Relaxed structures from a DFT study of CH2C adsorbed on Si-terminated tetragonal WSi2(112)

They can include metastable forms and reference structures, such as a clean host or a free molecule. Learned potentials proposed many of the starting structures, and made any amorphous part.

A slab (C2H2Si60W24), relaxed in rev-vdW-DF2 with the first 48 atoms held:
88
Lattice="12.8777 0 0 -3.2607 9.6582 0 0 0 25" pbc="T T F"
Si 3.079 3.092 6
Si 9.518 3.092 6
Si -0.154 6.311 6
Si 6.285 6.311 6
Si 3.051 9.531 6
Si 9.49 9.531 6
Si 5.51 2.3 6.67
Si 11.949 2.3 6.67
Si 2.276 5.519 6.67
Si 8.715 5.519 6.67
Si -0.957 8.739 6.67
Si 5.482 8.739 6.67
W 1.479 1.485 7.322
W 7.918 1.485 7.322
W 4.685 4.705 7.322
W 11.124 4.705 7.322
W 1.451 7.924 7.322
W 7.89 7.924 7.322
Si 3.887 0.671 7.973
Si 10.326 0.671 7.973
Si 0.654 3.89 7.973
Si 7.093 3.89 7.973
Si 3.86 7.109 7.973
Si 10.299 7.109 7.973
Si 3.085 3.098 8.643
Si 9.524 3.098 8.643
Si -0.148 6.317 8.643
Si 6.29 6.317 8.643
Si 3.057 9.537 8.643
Si 9.496 9.537 8.643
W 5.493 2.283 9.294
W 11.932 2.283 9.294
W 2.26 5.503 9.294
W 8.699 5.503 9.294
W -0.973 8.722 9.294
W 5.465 8.722 9.294
Si 1.462 1.468 9.946
Si 7.901 1.468 9.946
Si 4.668 4.688 9.946
Si 11.107 4.688 9.946
Si 1.435 7.907 9.946
Si 7.874 7.907 9.946
Si 3.893 0.676 10.616
Si 10.332 0.676 10.616
Si 0.66 3.896 10.616
Si 7.099 3.896 10.616
Si 3.866 7.115 10.616
Si 10.304 7.115 10.616
W 3.071 3.097 11.307
W 9.524 3.092 11.288
W -0.158 6.306 11.289
W 6.281 6.311 11.283
W 3.047 9.53 11.277
W 9.49 9.527 11.27
Si 11.975 2.263 11.84
Si 5.504 2.3 11.891
Si 2.267 5.51 11.923
Si 8.713 5.511 11.886
Si -0.974 8.746 11.889
Si 5.482 8.735 11.883
Si 7.897 1.453 12.706
Si 11.096 4.729 12.726
Si 1.428 7.931 12.655
Si 1.451 1.47 12.789
Si 4.671 4.706 12.75
Si 7.872 7.913 12.756
W 3.927 0.679 13.182
W 10.345 0.691 13.173
W 0.655 3.926 13.224
W 7.121 3.924 13.173
W 3.878 7.15 13.179
W 10.346 7.138 13.194
Si 3.265 3.005 13.919
Si 9.388 3.092 13.909
Si -0.158 6.309 13.921
Si 6.237 6.312 13.898
Si 3.03 9.501 13.897
Si 9.473 9.562 13.89
Si 11.679 2.609 14.252
Si 5.717 2.218 14.42
Si 8.613 5.746 14.399
Si -0.954 8.817 14.411
Si 5.485 8.841 14.392
Si 2.189 5.853 14.514
C 2.107 4.024 14.958
C 0.976 3.477 15.623
H 0.99 2.419 15.91
H 0.37 4.121 16.268

A slab (C2H2Si60W24), relaxed in rev-vdW-DF2 with the first 48 atoms held:
88
Lattice="12.8777 0 0 -3.2607 9.6582 0 0 0 25" pbc="T T F"
Si 3.079 3.092 6
Si 9.518 3.092 6
Si -0.154 6.311 6
Si 6.285 6.311 6
Si 3.051 9.531 6
Si 9.49 9.531 6
Si 5.51 2.3 6.67
Si 11.949 2.3 6.67
Si 2.276 5.519 6.67
Si 8.715 5.519 6.67
Si -0.957 8.739 6.67
Si 5.482 8.739 6.67
W 1.479 1.485 7.322
W 7.918 1.485 7.322
W 4.685 4.705 7.322
W 11.124 4.705 7.322
W 1.451 7.924 7.322
W 7.89 7.924 7.322
Si 3.887 0.671 7.973
Si 10.326 0.671 7.973
Si 0.654 3.89 7.973
Si 7.093 3.89 7.973
Si 3.86 7.109 7.973
Si 10.299 7.109 7.973
Si 3.085 3.098 8.643
Si 9.524 3.098 8.643
Si -0.148 6.317 8.643
Si 6.29 6.317 8.643
Si 3.057 9.537 8.643
Si 9.496 9.537 8.643
W 5.493 2.283 9.294
W 11.932 2.283 9.294
W 2.26 5.503 9.294
W 8.699 5.503 9.294
W -0.973 8.722 9.294
W 5.465 8.722 9.294
Si 1.462 1.468 9.946
Si 7.901 1.468 9.946
Si 4.668 4.688 9.946
Si 11.107 4.688 9.946
Si 1.435 7.907 9.946
Si 7.874 7.907 9.946
Si 3.893 0.676 10.616
Si 10.332 0.676 10.616
Si 0.66 3.896 10.616
Si 7.099 3.896 10.616
Si 3.866 7.115 10.616
Si 10.304 7.115 10.616
W 3.079 3.093 11.27
W 9.517 3.093 11.283
W -0.156 6.304 11.267
W 6.29 6.302 11.319
W 3.045 9.533 11.268
W 9.481 9.529 11.279
Si 5.487 2.292 11.887
Si 11.949 2.292 11.882
Si 2.274 5.512 11.879
Si 8.71 5.526 11.901
Si -0.962 8.739 11.876
Si 5.478 8.742 11.891
Si 7.89 1.494 12.712
Si 11.137 4.678 12.67
Si 1.408 7.895 12.748
Si 1.46 1.46 12.766
Si 4.644 4.693 12.752
Si 7.903 7.927 12.763
W 3.912 0.689 13.174
W 10.347 0.72 13.182
W 0.689 3.923 13.181
W 7.133 3.926 13.239
W 10.338 7.126 13.181
W 3.86 7.159 13.176
Si 3.081 3.093 13.881
Si 9.529 3.072 13.904
Si -0.189 6.285 13.886
Si 6.185 6.51 13.908
Si 3.016 9.53 13.873
Si 9.49 9.506 13.897
Si 5.541 2.306 14.41
Si 12.06 2.288 14.393
Si 2.224 5.675 14.402
Si -0.876 8.747 14.382
Si 5.365 8.982 14.425
Si 9.153 5.368 14.577
C 7.091 5.233 14.862
C 7.882 5.332 16.079
H 8.024 4.409 16.657
H 7.812 6.237 16.695
